Relaxed point defects in LaScSeS2 (Pnma)

Each is one defect in a periodic cell, named by the atoms that it adds and removes. Nearby atoms may have rearranged, and its site needn't be the most stable one. Unless it was free, the lattice is the bulk crystal's, which may come from another functional.

P in place of one S atom (La12PS23Sc12Se12, charge -1), relaxed in r2SCAN:
60
Lattice="7.191 0 -6.6305 0 -10.1095 0 -7.191 0 -13.261" pbc="T T T"
S -2.241 -4.47 -17.794
Se -0.266 -7.566 -17.437
Sc 0.025 -10.081 -16.597
Sc 0.026 -5.078 -16.537
La -2.969 -7.524 -16.174
Se 0.159 -2.552 -15.804
P 2.216 -9.609 -15.37
S 2.186 -5.758 -15.292
S -1.438 -9.483 -14.548
S -1.377 -5.699 -14.467
Se -3.362 -2.513 -14.102
La 0.651 -7.697 -13.663
La -6.554 -7.601 -13.66
Sc -3.61 -10.093 -13.299
Sc 3.575 -5.116 -13.237
Sc -3.587 -5.018 -13.217
La -0.62 -2.52 -12.902
Se -3.815 -7.565 -12.459
Se 3.369 -7.62 -12.392
S -5.84 -0.597 -12.096
S -5.76 -4.388 -11.952
S 1.382 -4.411 -11.979
S 1.376 -0.638 -11.984
S -2.211 -4.331 -11.172
S -2.182 -0.567 -11.228
Se -0.227 -7.575 -10.753
La 2.964 -2.531 -10.336
La -4.243 -2.351 -10.254
Sc 0.001 -10.106 -9.937
Sc -0.046 -5.049 -9.939
La -2.996 -7.676 -9.559
La 4.214 -7.564 -9.532
Se 0.226 -2.529 -9.096
S 2.204 -9.478 -8.694
S 2.186 -5.674 -8.682
S 5.781 -9.466 -7.878
S -1.422 -5.714 -7.865
S -1.368 -9.529 -7.842
S 5.806 -5.678 -7.842
Se -3.386 -2.589 -7.395
Se 3.821 -2.544 -7.446
La 0.609 -7.589 -7.024
Sc -3.61 -0.029 -6.661
Sc 3.578 -5.069 -6.61
Sc 3.588 -0.017 -6.625
La 6.558 -2.573 -6.196
La -0.648 -2.535 -6.215
Se 3.344 -7.597 -5.798
S 1.383 -4.428 -5.369
S 1.379 -0.634 -5.382
S 4.973 -0.656 -4.585
S -2.216 -4.463 -4.532
S -2.196 -0.65 -4.536
Se -0.232 -7.576 -4.119
La 2.962 -2.524 -3.702
Sc -0.008 -5.047 -3.289
Sc -0.023 -0.005 -3.313
Se 0.23 -2.524 -2.464
S 2.201 -9.46 -2.106
S 2.194 -5.65 -2.036

P in place of one S atom (La12PS23Sc12Se12, charge +1), relaxed in r2SCAN:
60
Lattice="7.191 0 -6.6305 0 -10.1095 0 -7.191 0 -13.261" pbc="T T T"
S -2.221 -4.479 -17.809
Se -0.229 -7.59 -17.283
Sc -0.178 -0.03 -16.553
Sc -0.044 -5.052 -16.536
La -3.031 -7.529 -16.183
Se 0.109 -2.558 -15.754
S 2.203 -5.637 -15.315
S -5.026 -5.715 -15.228
P 2 -9.822 -15.045
S -1.548 -9.404 -14.52
S -1.456 -5.624 -14.448
Se -3.459 -2.513 -14.015
La 0.585 -7.542 -13.683
La -6.608 -7.671 -13.549
Sc 3.589 -5.047 -13.261
Sc -3.646 -10.077 -13.229
Sc -3.646 -5.059 -13.167
S 1.347 -0.283 -13.044
La -0.73 -2.577 -12.893
Se 3.396 -7.567 -12.467
Se -3.867 -7.572 -12.318
S 1.413 -4.363 -12.044
S -5.818 -4.393 -11.933
S -5.849 -0.551 -11.941
S -2.174 -0.584 -11.173
S -2.245 -4.408 -11.12
Se -0.253 -7.549 -10.774
La 3.116 -2.748 -10.22
La -4.279 -2.452 -10.233
Sc -0.002 -5.016 -9.993
Sc -0.091 -10.002 -9.831
La 4.242 -7.567 -9.583
La -2.997 -7.523 -9.461
Se 0.295 -2.433 -9.291
S 2.182 -9.456 -8.769
S 2.256 -5.584 -8.756
S 5.772 -9.534 -7.898
S 5.82 -5.742 -7.859
S -1.342 -5.59 -7.883
S -1.322 -9.365 -7.841
Se 3.818 -2.567 -7.389
Se -3.255 -2.531 -7.417
La 0.702 -7.431 -6.999
Sc 3.554 -0.026 -6.661
Sc -3.341 -10.091 -6.553
Sc 3.66 -5.097 -6.627
La -0.536 -2.681 -6.268
La 6.591 -2.532 -6.231
Se 3.422 -7.628 -5.837
S 1.432 -4.57 -5.37
S 1.394 -0.713 -5.384
S -2.149 -4.569 -4.562
S 4.929 -0.666 -4.596
S -2.179 -0.766 -4.509
Se -0.213 -7.655 -4.154
La 2.98 -2.573 -3.674
Sc 0.042 -5.146 -3.27
Sc 0.025 -0.054 -3.294
Se 0.222 -2.596 -2.502
S 2.165 -9.474 -2.036

P in place of one S atom (La12PS23Sc12Se12, charge +3), loosely relaxed in r2SCAN:
60
Lattice="7.191 0 -6.6305 0 -10.1095 0 -7.191 0 -13.261" pbc="T T T"
S -2.159 -4.582 -17.832
Se -0.105 -7.628 -17.464
P 1.633 -8.926 -16.674
Sc 0.041 -4.96 -16.563
Sc -0.432 -0.306 -16.4
La -3.003 -7.451 -16.159
Se 0.41 -2.539 -15.547
S 2.206 -5.689 -15.37
S -4.936 -9.493 -15.304
S -1.39 -5.543 -14.526
S -1.366 -9.274 -14.439
Se -3.383 -2.426 -13.985
La 0.584 -7.323 -13.476
Sc -3.475 -10.019 -13.255
Sc -3.609 -4.981 -13.277
La -0.614 -2.594 -12.726
Se 3.395 -7.605 -12.553
Se -3.804 -7.489 -12.582
S 1.436 -0.609 -12.079
S 1.403 -4.531 -12.038
S -5.789 -4.299 -11.993
S -5.65 -0.313 -11.582
S -2.178 -0.598 -11.165
S -2.193 -4.596 -11.149
Se -0.102 -7.598 -10.673
La 2.993 -2.557 -10.362
La -4.088 -2.637 -10.301
Sc 0.039 -0.019 -9.951
Sc 0.097 -5.089 -9.883
La -2.866 -7.399 -9.696
La 4.221 -7.698 -9.572
Se 0.209 -2.554 -9.24
S 2.19 -9.55 -8.672
S 2.237 -5.779 -8.693
S -1.467 -9.454 -7.949
S 5.792 -5.684 -7.896
S 5.836 -9.584 -7.837
S -1.337 -5.629 -7.841
Se 3.74 -2.635 -7.464
Se -3.36 -2.471 -7.43
La 0.616 -7.618 -6.959
Sc -3.554 -5.041 -6.665
Sc 3.586 -5.182 -6.637
Sc 3.555 -0.097 -6.649
La 6.462 -2.634 -6.365
Sc -3.42 -0.009 -6.436
La -0.548 -2.621 -6.309
Se 3.412 -7.693 -5.774
S 1.388 -4.558 -5.411
S 1.414 -0.734 -5.354
S -2.207 -4.458 -4.6
S 4.918 -0.841 -4.605
S -2.138 -0.657 -4.504
Se -0.177 -7.635 -4.037
La 2.945 -2.731 -3.649
Sc -0.06 -5.077 -3.369
Sc 0.084 -0.061 -3.286
Se 0.215 -2.578 -2.512
S 2.218 -5.54 -2.108
La 0.644 -7.561 -0.596

P in place of one S atom (La12PS23Sc12Se12, atomic moments summing to 0.5 μB), relaxed in r2SCAN:
60
Lattice="7.191 0 -6.6305 0 -10.1095 0 -7.191 0 -13.261" pbc="T T T"
S -2.216 -4.486 -17.788
Se -0.206 -7.598 -17.364
Sc -0.091 -0.032 -16.627
Sc 0.026 -5.068 -16.522
La -2.972 -7.507 -16.188
Se 0.216 -2.538 -15.728
P 2.147 -9.712 -15.341
S 2.195 -5.798 -15.289
S -1.457 -9.473 -14.544
S -1.389 -5.689 -14.46
Se -3.381 -2.51 -14.065
La 0.6 -7.664 -13.624
La -6.566 -7.599 -13.629
Sc -3.619 -10.08 -13.287
Sc 3.571 -5.089 -13.248
Sc -3.597 -5.03 -13.209
La -0.645 -2.52 -12.849
Se -3.826 -7.566 -12.405
Se 3.36 -7.603 -12.403
S -5.856 -0.604 -12.08
S 1.38 -4.417 -11.998
S 1.389 -0.592 -12.048
S -5.779 -4.403 -11.944
S -2.213 -4.364 -11.163
S -2.197 -0.539 -11.197
Se -0.233 -7.56 -10.734
La 2.97 -2.555 -10.347
La -4.232 -2.393 -10.315
Sc 0.019 -10.09 -9.946
Sc -0.033 -5.037 -9.931
La -2.953 -7.686 -9.527
La 4.216 -7.564 -9.521
Se 0.226 -2.509 -9.134
S 2.199 -9.479 -8.705
S 2.195 -5.663 -8.69
S 5.788 -9.478 -7.879
S -1.419 -5.706 -7.871
S -1.346 -9.512 -7.839
S 5.815 -5.669 -7.849
Se 3.813 -2.554 -7.463
Se -3.385 -2.542 -7.42
La 0.64 -7.554 -7.005
Sc 3.591 -5.075 -6.616
Sc -3.519 -0.001 -6.567
Sc 3.581 -0.032 -6.646
La 6.559 -2.598 -6.253
La -0.628 -2.548 -6.232
Se 3.385 -7.609 -5.812
S 1.393 -4.452 -5.377
S 1.391 -0.649 -5.377
S 4.954 -0.702 -4.604
S -2.208 -4.461 -4.55
S -2.179 -0.658 -4.522
Se -0.235 -7.578 -4.123
La 2.962 -2.563 -3.686
Sc 0.014 -10.102 -3.303
Sc 0.001 -5.056 -3.298
Se 0.224 -2.526 -2.496
S 2.205 -9.439 -2.09
S 2.194 -5.653 -2.025

P in place of one S atom (La12PS23Sc12Se12, charge +2, atomic moments summing to 0.5 μB), loosely relaxed in r2SCAN:
60
Lattice="7.191 0 -6.6305 0 -10.1095 0 -7.191 0 -13.261" pbc="T T T"
S -2.181 -4.43 -17.816
Se -0.19 -7.579 -17.225
Sc -0.038 -5.023 -16.552
Sc -0.261 -0.013 -16.543
La -3.055 -7.545 -16.178
Se 0.207 -2.49 -15.674
S 2.198 -5.616 -15.34
S -5.035 -5.72 -15.244
P 1.849 -10.01 -14.85
S -1.56 -9.369 -14.482
S -1.463 -5.562 -14.469
Se -3.464 -2.515 -13.99
La 0.516 -7.472 -13.657
La -6.632 -7.662 -13.547
Sc -3.653 -10.084 -13.208
Sc -3.668 -5.074 -13.199
La -0.74 -2.613 -12.828
S 1.332 -0.31 -12.828
Se 3.388 -7.586 -12.601
Se -3.882 -7.572 -12.335
S 1.426 -4.394 -12.06
S -5.855 -4.393 -11.976
S -5.825 -0.536 -11.836
S -2.192 -0.619 -11.158
S -2.24 -4.514 -11.119
Se -0.2 -7.546 -10.768
La -4.243 -2.566 -10.319
La 3.138 -2.786 -10.186
Sc 0.047 -5.02 -9.979
Sc -0.086 -10.018 -9.857
La 4.235 -7.591 -9.637
La -2.92 -7.397 -9.535
Se 0.298 -2.443 -9.334
S 2.173 -9.448 -8.76
S 2.28 -5.591 -8.756
S 5.766 -9.551 -7.891
S -1.349 -9.331 -7.896
S 5.793 -5.772 -7.89
S -1.304 -5.56 -7.877
Se -3.224 -2.52 -7.486
Se 3.805 -2.563 -7.36
La 0.705 -7.444 -6.983
Sc -3.601 -5.022 -6.657
Sc 3.536 -0.019 -6.662
Sc 3.678 -5.099 -6.619
Sc -3.306 -0.013 -6.542
La -0.513 -2.701 -6.289
La 6.596 -2.456 -6.262
Se 3.433 -7.626 -5.828
S 1.439 -4.586 -5.366
S 1.388 -0.719 -5.378
S -2.151 -4.591 -4.598
S 4.897 -0.649 -4.568
S -2.179 -0.796 -4.507
Se -0.221 -7.678 -4.164
La 2.959 -2.586 -3.667
Sc 0.027 -5.169 -3.286
Sc 0.023 -0.066 -3.29
Se 0.196 -2.617 -2.519
S 2.147 -9.489 -2.008
